Relaxed structures: GaAs0.5625Sb0.4375/AlAs on AlAs(001)

Each layer is strained to the substrate's lattice, and an alloy is one quasirandom cell.

Bulk GaAs0.5625Sb0.4375, strained in its (001) plane (9 As, 16 Ga and 7 Sb atoms), relaxed in r2SCAN+rVV10:
32
Lattice="8.0115 0 0 0 8.0115 0 0 0 12.0192" pbc="T T T"
Ga 0.106 0.106 0.741
Ga 0.023 3.912 0.834
Ga 3.997 4.001 0.945
Ga 3.888 8.009 0.857
As 1.958 0.034 2.307
Sb 6.038 0.02 2.291
As 1.973 3.976 2.309
As 6.049 3.962 2.315
Ga 1.911 6.009 3.661
Ga 1.994 2.007 3.762
Ga 6.121 5.914 3.777
Ga 6.008 2.072 3.876
As 0.041 2.016 5.231
As 3.956 2.019 5.231
As 0.057 5.994 5.228
Sb 3.972 5.997 5.236
Ga 0.077 0.002 6.635
Ga 3.916 0.11 6.738
Ga 0.095 4.003 6.651
Ga 3.9 3.9 6.757
As 1.963 0.037 8.198
Sb 6.035 0.042 8.224
As 1.962 3.972 8.2
Sb 6.036 3.969 8.221
Ga 1.996 5.997 9.564
Ga 1.913 2.02 9.678
Ga 5.998 6.012 9.773
Ga 6.127 2.005 9.893
As 0.075 2.031 11.297
Sb 3.962 2.021 11.298
Sb 0.053 5.994 11.283
Sb 3.938 5.985 11.293

A superlattice of the two layers (24 Al, 39 As, 24 Ga and 9 Sb atoms), relaxed in r2SCAN:
96
Lattice="8.0115 0 0 0 8.0115 0 0 0 35.0391" pbc="T T T"
Ga 0.067 0.029 0.732
Ga 8.006 3.977 0.821
Ga 3.922 8.006 0.773
Ga 4.011 4.006 0.859
As 1.979 0.017 2.235
As 1.987 3.991 2.246
Sb 6.019 0.005 2.292
As 6.026 3.976 2.298
Ga 1.941 6.01 3.629
Ga 1.997 2.006 3.698
Ga 6.006 2.075 3.849
Ga 6.106 5.908 3.778
As 0.05 2.017 5.195
As 3.948 2.021 5.203
As 0.07 5.992 5.194
Sb 3.97 5.997 5.244
Ga 0.078 0.003 6.613
Ga 0.097 4.002 6.631
Ga 3.911 0.118 6.728
Ga 3.896 3.893 6.75
As 1.959 0.037 8.19
Sb 6.036 0.045 8.215
As 1.959 3.967 8.193
Sb 6.038 3.966 8.215
Ga 1.995 5.995 9.561
Ga 1.918 2.018 9.679
Ga 5.997 6.013 9.774
Ga 6.132 2.005 9.896
As 0.084 2.032 11.3
Sb 3.962 2.019 11.309
Sb 0.057 5.996 11.29
Sb 3.932 5.984 11.303
Ga 0.115 0.111 12.773
Ga 0.032 3.91 12.866
Ga 3.879 8.008 12.898
Ga 3.993 4 12.984
Sb 6.044 0.024 14.312
As 6.055 3.955 14.337
As 1.952 0.038 14.371
As 1.97 3.971 14.371
Ga 1.895 6.007 15.733
Ga 6.14 5.912 15.785
Ga 1.996 2.009 15.855
Ga 6.012 2.07 15.909
Sb 4.003 5.996 17.245
As 0.012 2.018 17.314
As 3.992 2.023 17.309
As 0.024 5.99 17.306
Al 8.01 0.003 18.717
Al 0.019 4.001 18.748
Al 4.011 0.087 18.789
Al 3.989 3.927 18.821
As 1.985 0.014 20.179
As 6.029 0.015 20.181
As 1.984 3.992 20.221
As 6.029 3.994 20.186
Al 1.984 1.995 21.635
Al 6.029 2.004 21.625
Al 2.002 6.017 21.608
Al 6.01 6.011 21.599
As 4.009 2.001 23.031
As 4.008 6.012 23.027
As 8.009 6.012 23.032
As 8.009 2.001 23.066
Al 4.007 0 24.458
Al 4.006 4.008 24.454
Al 8.01 4.014 24.467
Al 8.009 8.005 24.47
As 2.005 4.009 25.884
As 6.005 4.009 25.885
As 2.005 8.01 25.884
As 6.005 8.01 25.884
Al 2.002 2.003 27.307
Al 6.007 2.002 27.305
Al 2.003 6.01 27.31
Al 6.006 6.012 27.308
As 4.007 2 28.73
As 8.008 1.999 28.73
As 4.007 6.014 28.727
As 8.009 6.013 28.731
Al 4.011 4.01 30.142
Al 8.003 4.006 30.148
Al 0 0 30.163
Al 4.004 8.009 30.159
As 2.005 4.01 31.544
As 6.003 4.011 31.579
As 2.005 8.007 31.589
As 6.004 8.007 31.586
Al 2.02 2.027 32.976
Al 5.99 2.005 32.997
Al 2 5.984 32.997
Al 6.007 6.007 33.019
As 0.01 2.027 34.371
As 3.994 2.023 34.427
As 0.008 5.987 34.424
As 3.992 5.984 34.426
